Relaxed structures: Pm-3m YPd3(110) on Pnma IrSi(010)

3 cells of YPd3(110) on 2 of IrSi(010), with [1-10] along [100]; the film is strained by +1.9% and −4.2% in the plane and +0.9% along its normal. The learned potential PET-MAD placed the film on the substrate, for up to three pairs of terminations. DFT then relaxed up to 6 Å on each side of the interface, with the rest of the substrate held and the rest of the film rigid, and the same atoms of each slab alone.

The interface (32 Ir, 36 Pd, 32 Si and 12 Y atoms), relaxed in r2SCAN+rVV10:
112
Lattice="5.5291 0 0 0 12.4874 0 0 0 38.4" pbc="T T F"
Si 1.036 3.378 7.644
Si 3.8 5.994 7.643
Si 1.036 9.621 7.644
Si 3.8 12.238 7.643
Ir 0.09 1.271 7.768
Ir 2.854 1.856 7.761
Ir 0.09 7.515 7.768
Ir 2.854 8.1 7.761
Ir 2.785 4.443 9.065
Ir 0.021 4.923 9.066
Ir 2.785 10.687 9.065
Ir 0.021 11.167 9.066
Si 1.761 0.394 9.185
Si 4.521 2.734 9.188
Si 1.761 6.637 9.185
Si 4.521 8.977 9.188
Ir 5.517 1.284 10.845
Ir 2.751 1.839 10.847
Si 1.008 3.557 10.814
Si 3.772 5.809 10.814
Ir 5.517 7.527 10.845
Ir 2.751 8.083 10.847
Si 1.008 9.801 10.814
Si 3.772 12.053 10.814
Si 1.762 0.397 12.452
Si 4.526 2.725 12.452
Ir 2.748 4.4 12.452
Ir 5.512 4.966 12.452
Si 1.762 6.641 12.452
Si 4.526 8.969 12.452
Ir 2.748 10.643 12.452
Ir 5.512 11.21 12.452
Ir 2.761 8.093 14.036
Ir 5.513 1.274 14.066
Ir 2.752 1.831 14.11
Si 0.989 3.508 14.069
Si 3.754 5.875 14.066
Ir 0 7.536 14.08
Si 0.978 9.759 14.079
Si 3.751 12.082 14.08
Si 1.706 0.36 15.678
Si 4.511 2.725 15.687
Ir 2.746 4.406 15.672
Ir 5.518 5.002 15.667
Si 1.777 6.713 15.725
Si 4.498 8.94 15.725
Ir 2.727 10.602 15.676
Ir 5.485 11.208 15.714
Si 0.98 3.485 17.239
Si 3.791 5.929 17.248
Ir 2.74 1.772 17.263
Ir 5.481 1.31 17.419
Ir 0.063 7.574 17.373
Si 1.016 9.783 17.375
Si 3.737 12 17.354
Ir 2.811 8.097 17.506
Ir 2.714 4.371 18.582
Ir 5.509 5.066 18.672
Si 1.63 0.381 18.881
Ir 2.674 10.62 18.948
Ir 5.445 11.195 18.92
Si 4.604 2.884 19.005
Si 4.564 9.004 18.983
Si 1.839 6.514 19.098
Pd 3.789 0.783 19.806
Pd 0.474 7.851 20.545
Pd 3.194 7.883 20.564
Pd 0.728 3.559 20.744
Pd 3.391 3.564 20.953
Pd 1.558 12.012 21.046
Y 4.578 10.316 21.686
Pd 2 5.764 21.908
Y 4.771 5.748 21.961
Pd 1.851 9.704 22.122
Y 4.906 1.514 22.21
Pd 2.102 1.707 22.276
Pd 3.374 7.837 23.422
Pd 0.542 7.808 23.475
Pd 3.293 11.969 23.524
Pd 0.646 3.711 23.564
Pd 0.548 11.927 23.614
Pd 3.444 3.703 23.653
Y 1.996 5.8 24.927
Pd 4.72 9.878 24.89
Pd 4.749 1.568 25.012
Pd 4.762 5.779 24.967
Y 1.972 9.848 24.986
Y 1.985 1.593 25.05
Pd 0.602 3.663 26.435
Pd 3.362 3.663 26.435
Pd 0.602 7.825 26.435
Pd 3.362 7.826 26.435
Pd 0.602 11.987 26.435
Pd 3.362 11.988 26.435
Pd 1.983 1.582 27.931
Y 4.747 1.581 27.862
Pd 1.983 5.744 27.931
Y 4.747 5.744 27.862
Pd 1.983 9.907 27.931
Y 4.747 9.906 27.862
Pd 0.609 3.665 29.398
Pd 3.358 3.663 29.394
Pd 0.609 7.828 29.398
Pd 3.358 7.825 29.394
Pd 0.609 11.99 29.398
Pd 3.358 11.988 29.394
Y 1.988 1.587 30.75
Pd 4.75 1.582 30.665
Y 1.988 5.749 30.75
Pd 4.75 5.744 30.665
Y 1.988 9.912 30.75
Pd 4.75 9.907 30.665

The strained slab of Pm-3m YPd3(110) alone (36 Pd and 12 Y atoms), relaxed in r2SCAN+rVV10:
48
Lattice="5.5291 0 0 0 12.4874 0 0 0 23.04" pbc="T T F"
Pd 0.635 3.685 6.552
Pd 3.338 3.685 6.552
Pd 0.634 7.847 6.551
Pd 3.338 7.848 6.552
Pd 0.634 12.01 6.552
Pd 3.338 12.01 6.552
Y 4.752 1.604 7.803
Y 4.752 5.766 7.803
Y 4.751 9.929 7.803
Pd 1.987 1.604 7.852
Pd 1.987 5.766 7.852
Pd 1.987 9.929 7.852
Pd 0.601 3.685 9.309
Pd 3.373 3.685 9.309
Pd 0.601 7.847 9.309
Pd 3.373 7.847 9.31
Pd 0.601 12.01 9.309
Pd 3.373 12.01 9.31
Y 1.986 1.604 10.716
Pd 4.751 1.604 10.734
Y 1.986 5.766 10.716
Pd 4.751 5.766 10.734
Y 1.986 9.928 10.716
Pd 4.751 9.929 10.734
Pd 0.606 3.684 12.177
Pd 3.366 3.685 12.177
Pd 0.606 7.847 12.177
Pd 3.366 7.848 12.177
Pd 0.606 12.009 12.177
Pd 3.366 12.01 12.177
Y 4.751 1.603 13.605
Y 4.751 5.766 13.605
Y 4.751 9.928 13.605
Pd 1.986 1.603 13.673
Pd 1.986 5.766 13.673
Pd 1.986 9.928 13.673
Pd 0.612 3.687 15.141
Pd 3.362 3.685 15.136
Pd 0.612 7.849 15.141
Pd 3.362 7.847 15.136
Pd 0.612 12.012 15.141
Pd 3.362 12.01 15.136
Pd 4.754 1.603 16.407
Pd 4.754 5.766 16.407
Pd 4.754 9.928 16.407
Y 1.992 1.608 16.492
Y 1.992 5.771 16.492
Y 1.992 9.933 16.492

The interface (32 Ir, 36 Pd, 32 Si and 12 Y atoms), relaxed in r2SCAN+rVV10:
112
Lattice="5.5291 0 0 0 12.4874 0 0 0 38.4" pbc="T T F"
Si 1.036 3.378 7.362
Si 3.8 5.994 7.36
Si 1.036 9.621 7.362
Si 3.8 12.238 7.36
Ir 0.09 1.271 7.485
Ir 2.854 1.856 7.478
Ir 0.09 7.515 7.485
Ir 2.854 8.1 7.478
Ir 2.785 4.443 8.783
Ir 0.021 4.923 8.783
Ir 2.785 10.687 8.783
Ir 0.021 11.167 8.783
Si 1.761 0.394 8.902
Si 4.521 2.734 8.905
Si 1.761 6.637 8.902
Si 4.521 8.977 8.905
Si 1.008 3.557 10.531
Si 3.772 5.809 10.532
Si 1.008 9.801 10.531
Si 3.772 12.053 10.532
Ir 5.517 1.284 10.563
Ir 2.751 1.839 10.565
Ir 5.517 7.527 10.563
Ir 2.751 8.083 10.565
Si 1.762 0.397 12.169
Si 4.526 2.725 12.169
Ir 2.748 4.4 12.169
Ir 5.512 4.966 12.169
Si 1.762 6.641 12.169
Si 4.526 8.969 12.169
Ir 2.748 10.643 12.169
Ir 5.512 11.21 12.169
Ir 5.521 7.504 13.746
Ir 5.518 1.278 13.848
Ir 2.753 1.861 13.824
Si 1.001 3.56 13.813
Si 3.742 5.842 13.815
Ir 2.758 8.075 13.783
Si 0.983 9.721 13.783
Si 3.761 12.072 13.796
Si 1.734 0.324 15.34
Si 4.502 2.828 15.359
Ir 5.516 5.015 15.445
Si 4.514 8.851 15.443
Ir 2.741 10.576 15.426
Ir 5.5 11.142 15.404
Ir 2.748 4.463 15.489
Si 1.765 6.695 15.473
Ir 5.527 1.306 16.899
Ir 2.759 1.868 16.923
Si 1.014 9.665 17.012
Si 3.761 12.104 16.976
Si 0.986 3.578 17.108
Si 3.801 5.752 17.237
Ir 0.016 7.47 17.239
Ir 2.796 8.015 17.247
Si 1.68 0.29 18.373
Ir 5.448 11.222 18.397
Si 4.423 2.719 18.505
Ir 2.662 10.656 18.497
Si 1.696 6.547 18.691
Si 4.469 9.113 18.652
Ir 2.622 4.354 18.765
Ir 5.431 4.847 18.835
Pd 0.101 1.218 19.878
Pd 2.884 1.383 19.931
Pd 0.868 8.847 19.979
Pd 1.302 6.287 20.9
Y 4.052 7.106 20.907
Pd 1.434 11.525 20.934
Pd 1.312 3.39 21.079
Y 4.17 11.331 21.052
Y 4.119 3.428 21.3
Pd 2.673 9.278 22.386
Pd 5.457 9.289 22.527
Pd 2.751 1.027 22.599
Pd 5.487 1.031 22.578
Pd 2.724 5.212 22.812
Pd 5.436 5.219 22.828
Y 1.332 7.334 24.041
Pd 4.084 7.342 23.961
Y 1.353 11.408 23.978
Pd 4.11 11.37 23.983
Y 1.338 3.024 24.07
Pd 4.103 3.049 24.1
Pd 2.725 1.005 25.506
Pd 5.489 1.005 25.506
Pd 2.725 5.167 25.506
Pd 5.489 5.167 25.506
Pd 2.725 9.33 25.506
Pd 5.489 9.33 25.506
Y 4.1 3.086 26.912
Y 4.1 7.248 26.912
Y 4.1 11.411 26.912
Pd 1.324 3.086 27.002
Pd 1.324 7.249 27.002
Pd 1.324 11.412 27.002
Pd 2.701 1.006 28.372
Pd 5.502 1.006 28.441
Pd 2.701 5.169 28.372
Pd 5.502 5.168 28.441
Pd 2.701 9.331 28.372
Pd 5.502 9.331 28.441
Pd 4.165 3.087 29.692
Pd 4.165 7.249 29.692
Pd 4.165 11.412 29.692
Y 1.37 3.086 29.981
Y 1.37 7.249 29.981
Y 1.37 11.411 29.981
Pd 3.155 1.006 31.038
Pd 3.155 5.168 31.038
Pd 3.155 9.331 31.038

The strained slab of Pm-3m YPd3(110) alone (36 Pd and 12 Y atoms), relaxed in r2SCAN+rVV10:
48
Lattice="5.5291 0 0 0 12.4874 0 0 0 25.6" pbc="T T F"
Pd 5.517 0.945 7.236
Pd 2.719 0.957 7.228
Pd 0.52 9.196 7.414
Y 4.114 11.251 8.383
Y 4.108 3.041 8.477
Y 4.14 7.228 8.465
Pd 1.342 3.032 8.574
Pd 1.393 6.993 8.597
Pd 1.363 11.422 8.591
Pd 2.668 9.228 9.817
Pd 2.747 5.07 9.925
Pd 5.481 5.079 9.915
Pd 2.745 0.927 9.966
Pd 5.47 0.927 9.971
Pd 5.445 9.247 9.998
Pd 4.093 7.162 11.327
Pd 4.087 11.309 11.334
Y 1.346 2.994 11.408
Pd 4.11 3.01 11.366
Y 1.337 7.154 11.419
Y 1.337 11.336 11.421
Pd 2.724 0.917 12.837
Pd 5.488 0.917 12.837
Pd 2.724 5.079 12.837
Pd 5.488 5.079 12.837
Pd 2.724 9.242 12.837
Pd 5.488 9.242 12.837
Y 4.099 2.998 14.243
Y 4.099 7.161 14.243
Y 4.099 11.323 14.243
Pd 1.323 2.999 14.334
Pd 1.323 7.161 14.334
Pd 1.323 11.324 14.334
Pd 2.7 0.918 15.704
Pd 2.7 5.081 15.704
Pd 2.7 9.243 15.704
Pd 5.501 0.918 15.772
Pd 5.501 5.08 15.772
Pd 5.501 9.243 15.772
Pd 4.164 2.999 17.024
Pd 4.164 7.162 17.024
Pd 4.164 11.324 17.024
Y 1.369 2.999 17.313
Y 1.369 7.161 17.313
Y 1.369 11.323 17.313
Pd 3.154 0.918 18.37
Pd 3.154 5.08 18.37
Pd 3.154 9.243 18.37

The interface (32 Ir, 36 Pd, 32 Si and 12 Y atoms), relaxed in r2SCAN+rVV10:
112
Lattice="5.5291 0 0 0 12.4874 0 0 0 38.4" pbc="T T F"
Si 1.036 3.378 7.598
Si 3.8 5.994 7.597
Si 1.036 9.621 7.598
Si 3.8 12.238 7.597
Ir 0.09 1.271 7.722
Ir 2.854 1.856 7.715
Ir 0.09 7.515 7.722
Ir 2.854 8.1 7.715
Ir 2.785 4.443 9.019
Ir 0.021 4.923 9.02
Ir 2.785 10.687 9.019
Ir 0.021 11.167 9.02
Si 1.761 0.394 9.139
Si 4.521 2.734 9.142
Si 1.761 6.637 9.139
Si 4.521 8.977 9.142
Ir 5.517 1.284 10.8
Ir 2.751 1.839 10.801
Si 1.008 3.557 10.768
Si 3.772 5.809 10.768
Ir 5.517 7.527 10.8
Ir 2.751 8.083 10.801
Si 1.008 9.801 10.768
Si 3.772 12.053 10.768
Si 1.762 0.397 12.406
Si 4.526 2.725 12.406
Ir 2.748 4.4 12.406
Ir 5.512 4.966 12.406
Si 1.762 6.641 12.406
Si 4.526 8.969 12.406
Ir 2.748 10.643 12.406
Ir 5.512 11.21 12.406
Ir 0.026 1.27 13.979
Ir 2.777 1.869 14.032
Si 1.001 3.534 14.049
Si 3.785 5.829 14.043
Ir 2.742 8.057 14.028
Si 0.992 9.733 13.992
Si 3.736 12.148 13.996
Ir 5.511 7.517 14.058
Si 4.56 2.653 15.618
Si 4.443 8.98 15.589
Ir 2.716 10.634 15.551
Ir 5.488 11.262 15.552
Si 1.677 0.517 15.734
Ir 2.803 4.356 15.716
Ir 0.034 4.918 15.711
Si 1.745 6.66 15.698
Si 3.744 12.184 17.102
Si 0.995 9.805 17.188
Ir 5.378 7.51 17.276
Si 1.019 3.506 17.43
Si 3.61 5.785 17.504
Ir 2.635 8.061 17.49
Ir 5.035 1.585 17.724
Si 3.416 3.228 17.792
Ir 2.116 1.204 18.055
Si 4.406 9.258 18.631
Ir 5.493 11.414 18.574
Ir 2.629 10.887 18.658
Si 1.336 6.601 18.86
Ir 5.197 4.689 19.012
Ir 2.37 4.552 19.377
Pd 0.845 8.921 19.902
Si 1.414 12.458 20.179
Y 3.976 2.263 20.582
Pd 1.186 2.402 20.579
Y 3.943 6.815 20.57
Y 4.053 10.723 21.046
Pd 1.157 6.49 21.125
Pd 5.31 4.387 22.082
Pd 5.417 0.354 22.23
Pd 2.618 4.414 22.199
Pd 2.623 0.333 22.282
Pd 2.549 8.6 22.338
Pd 5.318 8.581 22.423
Pd 3.978 2.377 23.635
Pd 3.971 6.468 23.633
Y 1.207 2.443 23.7
Y 1.211 10.691 23.734
Pd 3.972 10.724 23.782
Y 1.213 6.475 23.873
Pd 5.353 0.31 25.14
Pd 5.332 4.426 25.144
Pd 2.585 0.312 25.16
Pd 2.605 4.425 25.173
Pd 2.606 8.616 25.177
Pd 5.352 8.616 25.198
Pd 1.207 2.37 26.605
Pd 1.207 6.532 26.605
Pd 1.207 10.695 26.605
Y 3.972 2.37 26.655
Y 3.972 6.532 26.655
Y 3.972 10.695 26.655
Pd 2.583 0.29 28.041
Pd 5.366 0.29 28.04
Pd 2.583 4.452 28.041
Pd 5.366 4.453 28.04
Pd 2.583 8.614 28.041
Pd 5.366 8.615 28.04
Y 1.21 2.371 29.543
Pd 3.975 2.371 29.507
Y 1.21 6.533 29.543
Pd 3.975 6.534 29.507
Y 1.21 10.696 29.543
Pd 3.975 10.696 29.507
Pd 2.618 0.288 30.814
Pd 5.327 0.289 30.81
Pd 2.618 4.45 30.814
Pd 5.327 4.452 30.81
Pd 2.618 8.612 30.814
Pd 5.327 8.614 30.81

The strained slab of Pm-3m YPd3(110) alone (36 Pd and 12 Y atoms), relaxed in r2SCAN+rVV10:
48
Lattice="5.5291 0 0 0 12.4874 0 0 0 23.04" pbc="T T F"
Pd 1.212 2.355 6.624
Y 3.977 2.357 6.573
Pd 1.212 6.517 6.624
Y 3.977 6.519 6.572
Pd 1.211 10.68 6.624
Y 3.976 10.682 6.573
Pd 2.597 0.274 7.883
Pd 5.355 0.274 7.884
Pd 2.597 4.437 7.883
Pd 5.355 4.436 7.884
Pd 2.597 8.599 7.883
Pd 5.355 8.599 7.883
Y 1.211 2.356 9.433
Pd 3.975 2.355 9.362
Y 1.211 6.518 9.432
Pd 3.975 6.518 9.362
Y 1.211 10.68 9.432
Pd 3.975 10.68 9.362
Pd 2.6 0.274 10.843
Pd 5.349 0.274 10.842
Pd 2.6 4.436 10.843
Pd 5.349 4.436 10.842
Pd 2.6 8.599 10.843
Pd 5.349 8.599 10.842
Pd 1.209 2.354 12.279
Y 3.974 2.355 12.329
Pd 1.209 6.517 12.279
Y 3.974 6.517 12.329
Pd 1.209 10.679 12.279
Y 3.974 10.68 12.329
Pd 2.585 0.274 13.715
Pd 5.368 0.275 13.713
Pd 2.585 4.437 13.715
Pd 5.368 4.438 13.713
Pd 2.585 8.599 13.715
Pd 5.368 8.6 13.713
Y 1.212 2.355 15.216
Pd 3.977 2.356 15.18
Y 1.212 6.518 15.216
Pd 3.977 6.518 15.18
Y 1.212 10.68 15.216
Pd 3.977 10.681 15.18
Pd 2.619 0.272 16.488
Pd 5.329 0.274 16.483
Pd 2.619 4.435 16.488
Pd 5.329 4.436 16.483
Pd 2.619 8.597 16.488
Pd 5.329 8.599 16.483
